Relaxed surfaces of Cu9Na (P-3)

Miller indices refer to the conventional cell with roughly a = 4.3 Å, c = 26.4 Å. A slab's termination, or an adsorbate's site, needn't be the most stable one. Unless it was free, the lattice is the bulk crystal's, which may come from another functional.

A (0001) slab (27 Cu and 3 Na atoms), relaxed in r2SCAN+rVV10 with the first 24 atoms held:
30
Lattice="4.3279 0 0 -2.164 3.7481 0 0 0 39.1484" pbc="T T F"
Cu 0 0 11.969
Cu 2.164 1.249 11.958
Cu 0 2.499 11.968
Cu 1.443 0.001 14.029
Cu 3.606 1.249 14.029
Cu 1.443 2.498 14.029
Cu 2.885 0 16.097
Cu 0.721 1.249 16.097
Cu -1.442 2.499 16.097
Cu 0 0 18.168
Cu 2.164 1.249 18.167
Cu 0 2.499 18.168
Cu 1.442 0 20.238
Cu -0.722 1.249 20.238
Cu 1.443 2.499 20.238
Cu 0.721 1.25 22.307
Cu -1.442 2.499 22.307
Cu 0.721 3.747 22.307
Cu 0 0 24.367
Cu 2.164 1.249 24.367
Cu 0 2.499 24.378
Cu 1.436 0.011 26.436
Cu 3.601 1.238 26.436
Cu 1.455 2.499 26.436
Na 2.164 1.249 7.466
Cu 0.706 1.249 9.901
Cu -1.435 2.512 9.901
Cu 0.729 3.735 9.901
Na 0 2.499 28.943
Na 0 0 31.79

A (2-1-12) slab (135 Cu and 15 Na atoms), relaxed in r2SCAN+rVV10 with the first 64 atoms held:
150
Lattice="7.4962 0 0 0 27.4841 0 0 0 26.4757" pbc="T T F"
Na 0 12.72 11.101
Cu 1.249 26.461 11.101
Cu 3.748 26.462 11.101
Cu 6.247 26.462 11.101
Na 4.997 15.497 11.544
Cu 0 24.303 11.487
Cu 2.499 24.303 11.487
Cu 4.997 24.304 11.487
Cu 0.011 7.257 11.684
Cu 2.499 7.254 11.703
Cu 4.986 7.257 11.685
Cu 1.249 22.147 11.873
Cu 3.749 22.147 11.874
Cu 6.246 22.147 11.874
Cu 1.249 5.1 12.077
Cu 3.748 5.099 12.077
Cu 6.247 5.11 12.079
Cu 0 19.999 12.262
Cu 2.499 19.999 12.262
Cu 4.997 19.989 12.26
Cu 2.499 2.952 12.466
Cu 4.998 2.952 12.464
Cu 7.495 2.952 12.465
Cu 1.249 17.845 12.636
Cu 3.738 17.842 12.655
Cu 6.258 17.842 12.654
Na 6.247 9.601 12.795
Cu 1.249 0.795 12.851
Cu 3.748 0.795 12.851
Cu 6.247 0.795 12.852
Na 3.748 12.379 13.238
Cu 0 26.121 13.238
Cu 2.499 26.122 13.238
Cu 4.997 26.12 13.238
Cu 1.249 23.963 13.624
Cu 3.748 23.963 13.624
Cu 6.247 23.963 13.624
Na 1.249 15.157 13.681
Cu 1.238 6.916 13.822
Cu 3.759 6.916 13.821
Cu 6.247 6.913 13.84
Cu 0.001 21.806 14.011
Cu 2.498 21.806 14.011
Cu 4.997 21.806 14.01
Cu 0 4.759 14.214
Cu 2.499 4.769 14.216
Cu 4.997 4.759 14.214
Cu 1.249 19.648 14.397
Cu 3.748 19.659 14.399
Cu 6.247 19.658 14.399
Cu 1.25 2.611 14.601
Cu 3.747 2.611 14.602
Cu 6.247 2.611 14.603
Cu 2.51 17.501 14.791
Cu 4.997 17.504 14.773
Cu 7.486 17.501 14.792
Na 2.499 9.261 14.932
Cu 0 0.455 14.988
Cu 2.499 0.454 14.989
Cu 4.997 0.455 14.988
Na 0 12.038 15.375
Cu 1.249 25.78 15.375
Cu 3.748 25.78 15.375
Cu 6.247 25.781 15.375
Cu 7.494 7.632 7.519
Cu 2.495 7.696 7.548
Cu 5.007 7.679 7.541
Cu 1.259 5.603 7.8
Cu 3.745 5.62 7.803
Cu 6.241 5.592 7.798
Cu 0.002 3.521 8.186
Cu 2.501 3.523 8.19
Cu 4.993 3.52 8.187
Cu 1.25 1.416 8.569
Cu 3.748 1.415 8.569
Cu 6.247 1.418 8.57
Na 6.602 10.114 8.678
Cu 0 26.785 8.956
Cu 2.499 26.785 8.957
Cu 4.998 26.785 8.956
Cu 1.25 24.663 9.345
Cu 3.748 24.663 9.345
Cu 6.247 24.663 9.345
Na 3.781 12.805 9.407
Cu 3.752 7.544 9.594
Cu 6.244 7.505 9.604
Cu 1.236 7.551 9.589
Cu 0.001 22.537 9.723
Cu 2.499 22.537 9.724
Cu 4.999 22.539 9.723
Cu 0.003 5.377 9.938
Cu 2.497 5.395 9.944
Cu 4.993 5.377 9.941
Na 1.322 15.85 9.989
Cu 1.25 20.407 10.097
Cu 3.752 20.416 10.096
Cu 6.246 20.412 10.097
Cu 1.25 3.254 10.326
Cu 3.746 3.254 10.327
Cu 6.247 3.253 10.328
Cu 2.517 18.327 10.559
Cu 4.998 18.308 10.551
Cu 7.486 18.317 10.56
Cu 0 1.117 10.707
Cu 2.499 1.117 10.708
Cu 4.997 1.118 10.707
Na 2.468 9.871 10.851
Na 5.028 14.887 15.625
Cu 0 23.641 15.768
Cu 2.499 23.64 15.768
Cu 4.998 23.641 15.767
Cu 0.011 6.441 15.916
Cu 2.498 6.45 15.925
Cu 4.979 6.431 15.917
Cu 1.249 21.505 16.148
Cu 3.75 21.504 16.149
Cu 6.246 21.504 16.15
Cu 1.25 4.346 16.378
Cu 3.744 4.342 16.38
Cu 6.247 4.351 16.378
Na 6.174 8.908 16.486
Cu 2.503 19.381 16.535
Cu 4.999 19.363 16.531
Cu 7.493 19.381 16.537
Cu -0.001 2.221 16.752
Cu 2.498 2.219 16.753
Cu 4.997 2.221 16.752
Cu 3.744 17.214 16.882
Cu 6.26 17.207 16.887
Cu 1.252 17.253 16.872
Cu 1.249 0.095 17.13
Cu 3.748 0.095 17.131
Cu 6.247 0.095 17.131
Na 3.715 11.953 17.068
Cu 0 25.457 17.52
Cu 2.498 25.457 17.52
Cu 4.998 25.458 17.519
Na 0.894 14.644 17.797
Cu 1.249 23.34 17.905
Cu 3.748 23.343 17.906
Cu 6.246 23.342 17.906
Cu 2.503 21.238 18.289
Cu 4.995 21.235 18.285
Cu 7.494 21.237 18.29
Cu 3.751 19.138 18.673
Cu 1.255 19.166 18.677
Cu 6.237 19.155 18.676
Cu 2.489 17.079 18.934
Cu 5.001 17.062 18.928
Cu 0.002 17.126 18.956

A (11-21) slab (135 Cu and 15 Na atoms), relaxed in r2SCAN+rVV10 with the first 97 atoms held:
150
Lattice="7.4962 0 0 -3.7481 27.2273 0 0 0 30.5283" pbc="T T F"
Cu 0.011 8.7 11.724
Cu 2.499 8.701 11.743
Cu 4.986 8.7 11.725
Cu -2.499 25.565 11.833
Cu 0 25.565 11.834
Cu 2.499 25.565 11.834
Na 3.748 14.044 12.028
Cu 0 2.523 12.223
Cu 2.499 2.523 12.224
Cu 4.997 2.523 12.223
Na -1.249 11.24 12.252
Cu 1.249 6.696 12.614
Cu 3.748 6.695 12.614
Cu 6.247 6.706 12.613
Cu -1.25 23.56 12.718
Cu 1.249 23.56 12.716
Cu 3.749 23.56 12.717
Cu 1.249 0.515 13.107
Cu 3.748 0.516 13.107
Cu 6.247 0.517 13.107
Cu -0.001 4.699 13.497
Cu 2.499 4.699 13.498
Cu 4.998 4.699 13.497
Cu -2.499 21.553 13.601
Cu 0 21.564 13.6
Cu 2.499 21.564 13.6
Cu 1.238 8.872 13.882
Cu 3.759 8.872 13.881
Cu 6.247 8.873 13.9
Na 4.997 17.02 13.962
Cu -1.249 25.737 13.991
Cu 1.249 25.737 13.99
Cu 3.748 25.737 13.991
Na 0 14.216 14.186
Cu 1.249 2.695 14.38
Cu 3.748 2.695 14.38
Cu 6.247 2.695 14.381
Na 2.499 11.412 14.409
Cu -1.238 19.559 14.489
Cu 1.249 19.558 14.471
Cu 3.738 19.559 14.49
Cu 0 6.867 14.771
Cu 2.499 6.878 14.771
Cu 4.997 6.868 14.771
Cu -2.499 23.732 14.873
Cu 0.001 23.732 14.874
Cu 2.498 23.732 14.875
Cu 0 0.688 15.264
Cu 2.499 0.689 15.264
Cu 4.997 0.687 15.264
Cu 1.25 4.871 15.654
Cu 3.747 4.871 15.654
Cu 6.247 4.871 15.655
Cu -1.249 21.736 15.757
Cu 1.249 21.725 15.758
Cu 3.748 21.736 15.757
Cu 0.011 9.044 16.038
Cu 4.986 9.044 16.039
Cu 2.499 9.045 16.058
Na 1.249 17.191 16.119
Cu -2.499 25.909 16.147
Cu 0 25.909 16.148
Cu 2.499 25.909 16.148
Na 3.748 14.388 16.343
Cu 0 2.867 16.537
Cu 2.499 2.867 16.538
Cu 4.997 2.867 16.537
Na -1.249 11.584 16.566
Cu -2.499 19.73 16.628
Cu -0.011 19.731 16.647
Cu 2.51 19.731 16.646
Cu 1.249 7.04 16.929
Cu 3.748 7.039 16.929
Cu 6.247 7.05 16.928
Cu -1.25 23.904 17.032
Cu 1.249 23.904 17.03
Cu 3.749 23.904 17.032
Cu 1.249 0.859 17.421
Cu 3.748 0.86 17.421
Cu 6.247 0.861 17.421
Cu -0.001 5.043 17.811
Cu 2.499 5.043 17.812
Cu 4.998 5.043 17.811
Cu -2.499 21.897 17.915
Cu 0 21.908 17.914
Cu 2.499 21.908 17.914
Na 4.997 17.363 18.276
Cu -1.249 26.081 18.305
Cu 1.249 26.081 18.305
Cu 3.748 26.081 18.305
Na 0 14.56 18.5
Cu 1.249 3.039 18.695
Cu 3.748 3.039 18.695
Cu 6.247 3.039 18.695
Cu -1.238 19.903 18.803
Cu 1.249 19.902 18.785
Cu 3.738 19.903 18.804
Cu -0.017 8.145 7.605
Cu 2.504 8.15 7.608
Cu 4.994 8.078 7.604
Cu 1.248 6.194 8.335
Cu 3.735 6.174 8.343
Cu 6.253 6.166 8.342
Na 5.471 10.785 8.343
Cu 0.004 4.241 9.206
Cu 2.493 4.245 9.208
Cu 4.995 4.243 9.206
Cu 1.242 8.466 9.626
Cu 3.748 8.54 9.625
Cu 6.253 8.468 9.647
Cu 1.249 2.284 10.08
Cu 3.747 2.287 10.079
Cu 6.246 2.288 10.08
Na 2.099 11.073 10.374
Cu 0 6.461 10.473
Cu 2.503 6.485 10.47
Cu 4.991 6.478 10.465
Cu 0 0.32 10.957
Cu 2.499 0.32 10.958
Cu 4.997 0.32 10.957
Cu 1.251 4.497 11.344
Cu 3.747 4.498 11.343
Cu 6.245 4.497 11.346
Cu -2.496 24.108 19.182
Cu 0.001 24.106 19.185
Cu 2.496 24.108 19.184
Cu 0 1.054 19.573
Cu 2.499 1.054 19.572
Cu 4.997 1.055 19.571
Na 3.846 14.199 19.858
Cu -1.242 22.129 20.061
Cu 1.245 22.121 20.058
Cu 3.748 22.148 20.054
Na 1.755 17.507 20.198
Cu -2.498 26.312 20.45
Cu 0.001 26.312 20.45
Cu 2.498 26.315 20.451
Cu -2.506 20.148 20.877
Cu 0.002 20.064 20.898
Cu 2.505 20.147 20.899
Cu -1.247 24.352 21.325
Cu 1.253 24.35 21.323
Cu 3.745 24.357 21.326
Na -1.784 17.741 22.008
Cu -2.502 22.424 22.19
Cu 0.009 22.413 22.188
Cu 2.5 22.403 22.196
Cu 1.245 20.444 22.921
Cu 3.763 20.447 22.923
Cu -1.248 20.489 22.918

A (2-1-11) slab (135 Cu and 15 Na atoms), relaxed in r2SCAN+rVV10 with the first 69 atoms held:
150
Lattice="7.4962 0 0 3.7481 27.2273 0 0 0 27.8998" pbc="T T F"
Cu 2.499 7.782 11.743
Cu 4.986 7.784 11.725
Cu 7.507 7.784 11.724
Cu 8.745 18.413 11.842
Cu 4.997 26.711 11.793
Cu 7.496 26.711 11.793
Cu 9.995 26.712 11.793
Cu 3.738 18.412 11.861
Cu 6.258 18.412 11.861
Cu 1.249 5.664 12.285
Cu 3.748 5.663 12.285
Cu 6.247 5.674 12.286
Cu 3.748 24.59 12.347
Cu 6.247 24.59 12.347
Cu 8.746 24.59 12.347
Na 6.247 10.208 12.648
Cu 2.499 3.553 12.842
Cu 4.998 3.553 12.84
Cu 7.495 3.553 12.84
Na 3.748 13.012 12.871
Cu 4.997 22.471 12.901
Cu 7.497 22.471 12.902
Cu 9.994 22.471 12.902
Na 8.746 15.816 13.095
Cu 1.249 1.433 13.395
Cu 3.748 1.433 13.395
Cu 6.247 1.433 13.396
Cu 8.746 20.349 13.456
Cu 3.748 20.36 13.457
Cu 6.247 20.36 13.457
Cu 1.238 7.612 13.882
Cu 3.759 7.612 13.881
Cu 6.247 7.61 13.9
Cu 3.748 26.539 13.95
Cu 6.247 26.54 13.95
Cu 8.746 26.539 13.95
Cu 4.997 18.241 13.999
Cu 7.486 18.24 14.018
Cu 10.006 18.24 14.018
Cu 2.499 5.502 14.443
Cu 4.997 5.492 14.443
Cu 7.496 5.491 14.443
Cu 4.997 24.418 14.504
Cu 7.496 24.418 14.505
Cu 9.995 24.418 14.505
Na 2.499 10.036 14.805
Cu 1.25 3.381 14.997
Cu 3.747 3.381 14.998
Cu 6.247 3.381 14.999
Na 7.496 12.84 15.028
Cu 3.749 22.299 15.059
Cu 6.246 22.299 15.06
Cu 8.745 22.299 15.058
Na 4.997 15.644 15.252
Cu 2.499 1.261 15.553
Cu 4.997 1.261 15.552
Cu 7.497 1.261 15.552
Cu 4.997 20.177 15.613
Cu 7.496 20.188 15.614
Cu 9.995 20.188 15.614
Cu 4.986 7.44 16.039
Cu 7.507 7.44 16.038
Cu 2.499 7.438 16.058
Cu 4.997 26.367 16.107
Cu 7.496 26.367 16.107
Cu 9.995 26.368 16.107
Cu 3.738 18.068 16.176
Cu 6.258 18.068 16.175
Cu 8.745 18.069 16.157
Cu 4.999 7.829 7.559
Cu 2.501 7.874 7.573
Cu 7.484 7.863 7.566
Cu 1.25 5.825 7.983
Cu 3.74 5.815 7.985
Cu 6.25 5.801 7.983
Cu 2.496 3.768 8.536
Cu 4.995 3.765 8.533
Cu 7.5 3.763 8.532
Na 5.883 10.387 8.719
Cu 1.25 1.693 9.08
Cu 3.747 1.695 9.079
Cu 6.247 1.695 9.08
Cu 6.251 7.837 9.636
Cu 1.241 7.875 9.618
Cu 3.756 7.916 9.621
Cu 3.748 26.839 9.633
Cu 6.247 26.838 9.634
Cu 8.746 26.839 9.633
Cu 7.5 5.749 10.136
Cu 2.501 5.776 10.137
Cu 4.991 5.758 10.134
Cu 4.997 24.747 10.191
Cu 7.496 24.747 10.192
Cu 9.995 24.747 10.192
Na 2.325 10.344 10.586
Cu 1.252 3.673 10.687
Cu 3.746 3.675 10.687
Cu 6.246 3.671 10.689
Cu 3.749 22.642 10.743
Cu 6.246 22.642 10.743
Cu 8.746 22.645 10.742
Cu 2.499 1.578 11.232
Cu 4.997 1.578 11.231
Cu 7.497 1.578 11.232
Na 7.521 13.184 11.202
Cu 4.997 20.52 11.294
Cu 7.497 20.53 11.293
Cu 9.995 20.53 11.292
Na 4.966 15.943 11.382
Na 6.267 9.917 16.452
Cu 1.249 5.32 16.61
Cu 3.748 5.32 16.609
Cu 6.248 5.33 16.608
Na 3.727 12.667 16.701
Cu 3.748 24.274 16.665
Cu 6.247 24.282 16.674
Cu 8.747 24.282 16.672
Cu 2.497 3.207 17.165
Cu 4.999 3.209 17.164
Cu 7.495 3.205 17.176
Cu 4.999 22.187 17.214
Cu 7.498 22.185 17.215
Cu 9.992 22.185 17.215
Na 8.942 15.512 17.309
Cu 1.252 1.104 17.697
Cu 3.748 1.111 17.725
Cu 6.244 1.104 17.698
Cu 3.744 20.111 17.762
Cu 6.254 20.101 17.765
Cu 8.742 20.082 17.762
Cu 7.489 17.942 18.278
Cu 2.507 17.987 18.282
Cu 4.993 18.028 18.264
Cu 3.748 26.237 18.252
Cu 6.242 26.259 18.29
Cu 8.75 26.259 18.289
Cu 4.997 24.169 18.827
Cu 7.497 24.171 18.824
Cu 9.995 24.171 18.828
Na 5.393 15.476 19.139
Cu 3.745 22.099 19.37
Cu 6.25 22.097 19.369
Cu 8.748 22.094 19.365
Cu 7.504 20.045 19.913
Cu 9.994 20.035 19.916
Cu 4.994 20.059 19.917
Na 7.499 1.013 20.283
Cu 3.76 17.997 20.334
Cu 6.246 18.031 20.341
Cu 8.743 17.986 20.327

A (11-20) slab (135 Cu and 15 Na atoms), relaxed in r2SCAN+rVV10 with the first 90 atoms held:
150
Lattice="7.4962 0 0 0 27.1412 0 0 0 29.2597" pbc="T T F"
Cu 0 2.071 11.744
Cu 2.499 2.071 11.745
Cu 4.997 2.071 11.744
Cu 0.011 8.268 11.738
Cu 4.986 8.268 11.739
Cu 0.001 23.002 11.745
Cu 2.498 23.002 11.745
Cu 4.997 23.002 11.744
Cu 2.499 8.268 11.757
Cu 1.249 -0.001 12.466
Cu 3.748 0 12.466
Cu 6.247 0.001 12.466
Cu 1.249 6.199 12.466
Cu 3.748 6.199 12.466
Cu 6.247 6.21 12.466
Na 6.247 10.758 12.466
Na 3.748 13.571 12.466
Na 1.249 16.383 12.466
Cu 1.249 20.931 12.466
Cu 3.748 20.942 12.466
Cu 6.247 20.942 12.466
Cu 2.499 4.139 13.188
Cu 4.998 4.139 13.187
Cu 7.495 4.139 13.187
Cu 2.51 18.873 13.193
Cu 4.997 18.873 13.175
Cu 7.486 18.873 13.194
Cu 0 25.071 13.187
Cu 2.499 25.071 13.187
Cu 4.997 25.071 13.187
Cu 1.249 2.071 13.908
Cu 3.748 2.071 13.908
Cu 6.247 2.071 13.909
Cu 1.238 8.268 13.903
Cu 3.759 8.268 13.902
Cu 6.247 8.268 13.921
Cu 1.249 23.002 13.908
Cu 3.749 23.002 13.909
Cu 6.246 23.002 13.909
Cu 0 0 14.63
Cu 2.499 0.001 14.63
Cu 4.997 -0.001 14.63
Cu 0 6.199 14.63
Cu 2.499 6.21 14.63
Cu 4.997 6.199 14.63
Na 2.499 10.758 14.63
Na 0 13.571 14.63
Na 4.997 16.383 14.63
Cu 0 20.942 14.63
Cu 2.499 20.942 14.63
Cu 4.997 20.931 14.63
Cu 1.249 18.873 15.339
Cu 1.25 4.139 15.351
Cu 3.747 4.139 15.351
Cu 6.247 4.139 15.352
Cu 3.738 18.873 15.358
Cu 6.258 18.873 15.357
Cu 1.249 25.071 15.351
Cu 3.748 25.071 15.351
Cu 6.247 25.071 15.351
Cu 0 2.071 16.072
Cu 2.499 2.071 16.073
Cu 4.997 2.071 16.072
Cu 0.011 8.268 16.066
Cu 2.499 8.268 16.085
Cu 4.986 8.268 16.067
Cu 0.001 23.002 16.073
Cu 2.498 23.002 16.073
Cu 4.997 23.002 16.072
Cu 1.249 -0.001 16.794
Cu 3.748 0 16.794
Cu 6.247 0.001 16.794
Cu 1.249 6.199 16.794
Cu 3.748 6.199 16.794
Cu 6.247 6.21 16.794
Na 6.247 10.758 16.794
Na 3.748 13.571 16.794
Na 1.249 16.383 16.794
Cu 1.249 20.931 16.794
Cu 3.748 20.942 16.794
Cu 6.247 20.942 16.794
Cu 2.499 4.139 17.516
Cu 4.998 4.139 17.515
Cu 7.495 4.139 17.515
Cu 2.51 18.873 17.521
Cu 4.997 18.873 17.503
Cu 7.486 18.873 17.522
Cu 0 25.071 17.515
Cu 2.499 25.071 17.515
Cu 4.997 25.071 17.515
Cu 2.503 8.045 7.592
Cu 4.995 7.993 7.587
Cu 7.481 8.04 7.587
Cu 1.248 6.035 8.159
Cu 3.738 6.022 8.166
Cu 6.251 6.012 8.164
Na 5.559 10.654 8.654
Cu 0.003 4.019 8.872
Cu 2.494 4.025 8.875
Cu 4.995 4.024 8.872
Cu 1.249 1.999 9.589
Cu 3.747 2.002 9.589
Cu 6.246 2.002 9.589
Cu 1.242 8.186 9.63
Cu 3.747 8.264 9.636
Cu 6.254 8.181 9.651
Cu 0.001 6.127 10.314
Cu 4.99 6.145 10.309
Cu 2.503 6.151 10.313
Cu -0.001 27.111 10.308
Cu 2.499 27.11 10.31
Cu 4.997 27.111 10.309
Na 2.059 10.758 10.468
Na 7.051 13.75 10.785
Cu 1.251 4.104 11.025
Cu 3.747 4.106 11.024
Cu 6.245 4.104 11.027
Cu 1.249 25.062 11.026
Cu 3.748 25.061 11.027
Cu 6.247 25.061 11.028
Cu 1.249 2.08 18.232
Cu 3.748 2.08 18.233
Cu 6.247 2.079 18.233
Cu 1.252 23.037 18.233
Cu 3.749 23.035 18.235
Cu 6.245 23.037 18.235
Na 0.445 13.391 18.475
Na 5.437 16.383 18.791
Cu -0.001 21.015 18.946
Cu 4.993 20.99 18.947
Cu 0.001 0.031 18.952
Cu 2.499 0.03 18.951
Cu 4.997 0.031 18.95
Cu 2.506 20.997 18.951
Cu 3.749 18.878 19.624
Cu 1.243 18.96 19.609
Cu 6.254 18.956 19.63
Cu 1.25 25.139 19.67
Cu 3.749 25.139 19.671
Cu 6.247 25.142 19.671
Cu 2.501 23.118 20.388
Cu 5.002 23.116 20.385
Cu 7.494 23.122 20.388
Na 1.937 16.487 20.606
Cu 1.245 21.129 21.096
Cu 3.758 21.119 21.094
Cu 6.248 21.106 21.1
Cu 0.015 19.101 21.672
Cu 2.501 19.148 21.673
Cu 4.994 19.096 21.668

A (2-1-13) slab (135 Cu and 15 Na atoms), relaxed in r2SCAN+rVV10 with the first 57 atoms held:
150
Lattice="7.4962 0 0 3.7481 27.9068 0 0 0 25.1799" pbc="T T F"
Cu 3.748 24.215 10.787
Cu 6.247 24.215 10.787
Cu 8.746 24.215 10.786
Na 2.499 9.456 10.965
Cu 4.997 22.036 11.006
Cu 7.497 22.035 11.007
Cu 9.994 22.035 11.008
Cu 3.748 19.864 11.229
Cu 6.247 19.864 11.229
Cu 8.746 19.854 11.227
Cu 4.997 17.687 11.438
Cu 2.51 17.683 11.455
Cu 7.486 17.683 11.456
Na 7.496 12.192 11.619
Cu 2.499 6.696 11.801
Cu 4.986 6.7 11.783
Cu 7.507 6.7 11.782
Cu 1.249 4.519 12.009
Cu 3.748 4.519 12.009
Cu 6.247 4.529 12.011
Cu 2.499 2.347 12.232
Cu 4.998 2.348 12.231
Cu 7.495 2.348 12.231
Na 4.997 14.927 12.274
Cu 1.249 0.168 12.451
Cu 3.748 0.168 12.451
Cu 6.247 0.168 12.452
Cu 3.748 25.893 12.672
Cu 6.247 25.894 12.672
Cu 8.746 25.893 12.671
Cu 4.997 23.712 12.891
Cu 7.496 23.712 12.892
Cu 9.995 23.712 12.892
Na 6.247 8.952 13.069
Cu 3.749 21.532 13.112
Cu 6.246 21.532 13.112
Cu 8.745 21.532 13.111
Cu 4.997 19.35 13.332
Cu 7.496 19.361 13.334
Cu 9.995 19.361 13.334
Cu 8.745 17.184 13.542
Cu 3.738 17.179 13.561
Cu 6.258 17.18 13.56
Na 3.748 11.688 13.724
Cu 1.238 6.197 13.888
Cu 3.759 6.197 13.887
Cu 6.247 6.192 13.905
Cu 2.499 4.026 14.116
Cu 4.997 4.016 14.114
Cu 7.496 4.015 14.114
Cu 1.25 1.844 14.335
Cu 3.747 1.844 14.336
Cu 6.247 1.844 14.337
Na 8.746 14.424 14.378
Cu 3.748 27.571 14.556
Cu 6.247 27.571 14.557
Cu 8.745 27.571 14.556
Cu 4.997 7.412 7.65
Na 1.692 10.006 7.59
Cu 2.512 7.372 7.674
Cu 7.5 7.453 7.677
Cu 1.243 5.335 7.778
Cu 3.76 5.32 7.777
Cu 6.254 5.342 7.781
Cu 2.499 3.233 8.01
Cu 5.004 3.226 8.007
Cu 7.496 3.231 8.007
Cu 1.251 1.108 8.23
Cu 3.749 1.108 8.229
Cu 6.249 1.105 8.23
Cu 3.749 26.877 8.445
Cu 6.248 26.877 8.447
Cu 8.746 26.878 8.445
Cu 4.998 24.731 8.673
Cu 7.496 24.732 8.673
Cu 9.996 24.732 8.674
Na 5.085 15.835 8.814
Cu 3.748 22.585 8.892
Cu 6.247 22.585 8.892
Cu 8.747 22.588 8.892
Cu 4.997 20.435 9.103
Cu 7.501 20.444 9.102
Cu 9.994 20.439 9.103
Na 5.804 9.747 9.218
Cu 3.738 18.313 9.401
Cu 6.264 18.327 9.402
Cu 8.745 18.308 9.396
Cu 6.253 7.084 9.719
Cu 1.245 7.169 9.714
Cu 3.766 7.161 9.713
Cu 2.5 4.991 9.895
Cu 4.995 4.957 9.897
Cu 7.507 4.96 9.896
Na 3.615 12.581 10.007
Cu 1.254 2.812 10.122
Cu 3.746 2.815 10.12
Cu 6.249 2.811 10.123
Na 8.774 15.433 10.236
Cu 2.5 0.649 10.339
Cu 7.497 0.649 10.338
Cu 4.998 0.651 10.337
Cu 4.998 26.388 10.557
Cu 7.497 26.388 10.557
Cu 9.995 26.389 10.557
Cu 4.998 25.398 14.787
Cu 7.496 25.399 14.786
Cu 9.994 25.4 14.786
Na 2.378 8.483 15.028
Cu 3.747 23.232 15.005
Cu 6.247 23.232 15.005
Cu 8.746 23.231 15.004
Cu 4.997 21.071 15.22
Cu 7.498 21.069 15.221
Cu 9.994 21.068 15.222
Na 7.423 11.436 15.413
Cu 3.746 18.919 15.446
Cu 6.249 18.921 15.444
Cu 8.747 18.904 15.438
Cu 2.511 16.728 15.625
Cu 7.49 16.736 15.623
Cu 4.999 16.764 15.614
Cu 4.981 5.545 15.94
Cu 2.499 5.58 15.943
Cu 7.503 5.573 15.941
Cu 1.25 3.444 16.239
Cu 3.742 3.436 16.241
Cu 6.248 3.444 16.241
Na 4.719 14.081 16.373
Cu 2.497 1.291 16.451
Cu 4.997 1.294 16.45
Cu 7.496 1.294 16.45
Na 6.088 8.057 16.507
Cu 4.997 27.053 16.67
Cu 7.496 27.054 16.671
Cu 9.995 27.054 16.671
Cu 3.748 24.905 16.898
Cu 6.247 24.905 16.898
Cu 8.745 24.905 16.896
Cu 4.997 22.763 17.112
Cu 7.496 22.765 17.113
Cu 9.994 22.764 17.113
Cu 3.746 20.636 17.335
Cu 6.251 20.636 17.335
Cu 8.743 20.634 17.331
Cu 8.748 16.421 17.647
Cu 2.489 18.527 17.559
Cu 5.002 18.539 17.562
Cu 7.499 18.514 17.557
Cu 6.238 16.441 17.659
Cu 3.751 16.479 17.679
